Relaxed structures: MgSe0.625Te0.375/Zn0.0625Cd0.9375Se on GaSb(001)

Each layer is strained to the substrate's lattice, and an alloy is one quasirandom cell.

A superlattice of the two layers (Cd22Mg24Se41Te7Zn2), relaxed in r2SCAN:
96
Lattice="8.6394 0 0 0 8.6394 0 0 0 36.5399" pbc="T T T"
Mg 0.001 0.026 0.857
Mg 4.321 -0.001 0.876
Mg 0.001 4.29 0.881
Mg 4.32 4.314 0.876
Se 2.149 0.023 2.284
Se 6.493 0.022 2.283
Se 2.154 4.294 2.325
Se 6.487 4.294 2.325
Mg 2.065 6.501 3.693
Mg 6.576 6.5 3.694
Mg 2.157 2.134 3.783
Mg 6.484 2.133 3.783
Se 0 2.107 5.227
Se 4.321 2.097 5.227
Se 0.001 6.535 5.238
Te 4.321 6.539 5.285
Mg 0.001 4.317 6.574
Mg 4.321 4.182 6.708
Mg 0 0.011 6.788
Mg 4.32 0.14 6.929
Se 2.119 0.047 8.327
Se 6.522 0.051 8.328
Te 2.118 4.275 8.341
Te 6.523 4.281 8.341
Mg 2.163 6.597 9.846
Mg 6.474 6.603 9.848
Mg 2.042 2.041 9.981
Mg 6.6 2.047 9.98
Se 0.001 2.127 11.553
Te 4.321 2.142 11.569
Te -0.001 6.508 11.557
Te 4.318 6.498 11.582
Mg 0.001 4.195 13.102
Mg 0.001 0.122 13.155
Mg 4.321 0.008 13.308
Mg 4.321 4.311 13.292
Se 2.107 0.047 14.653
Se 6.535 0.046 14.653
Se 2.087 4.277 14.654
Se 6.555 4.276 14.654
Mg 1.986 6.494 16.015
Mg 6.658 6.492 16.015
Mg 2.122 2.15 16.16
Mg 6.519 2.149 16.16
Se 4.321 2.163 17.511
Te 4.322 6.473 17.478
Se 0.001 2.056 17.65
Se 0.002 6.602 17.652
Zn 0.001 0.023 19.104
Cd 4.32 0.069 19.144
Cd 0 4.325 19.082
Cd 4.32 4.249 19.153
Se 2.036 0.018 20.549
Se 6.606 0.018 20.549
Se 2.142 4.307 20.657
Se 6.498 4.307 20.657
Cd 2.143 6.511 22.138
Cd 6.499 6.511 22.138
Cd 2.125 2.132 22.173
Cd 6.516 2.132 22.173
Se 4.321 2.154 23.687
Se 0.001 6.48 23.714
Se 4.321 6.487 23.678
Se 0.001 2.159 23.754
Cd 4.321 8.638 25.243
Cd 0.001 4.332 25.279
Cd 4.32 4.323 25.254
Cd 0.001 8.626 25.27
Se 2.158 4.32 26.831
Se 6.483 4.32 26.831
Se 2.166 8.637 26.799
Se 6.475 8.637 26.799
Cd 2.133 2.14 28.368
Cd 6.508 2.14 28.368
Cd 2.133 6.497 28.37
Cd 6.508 6.497 28.37
Se 4.321 2.156 29.874
Se 4.321 6.479 29.869
Se 0.001 2.041 29.974
Se 0.001 6.592 29.973
Cd 0.001 4.317 31.389
Cd 4.321 4.321 31.402
Zn 0.002 8.635 31.405
Cd 4.322 8.634 31.414
Se 2.048 8.629 32.831
Se 6.596 8.629 32.83
Se 2.159 4.323 32.932
Se 6.482 4.324 32.932
Cd 2.155 2.128 34.421
Cd 6.487 2.128 34.42
Cd 2.138 6.504 34.447
Cd 6.503 6.505 34.447
Se 4.321 2.147 35.978
Se 0.001 2.161 35.98
Se 0.001 6.474 36.035
Se 4.321 6.486 35.988
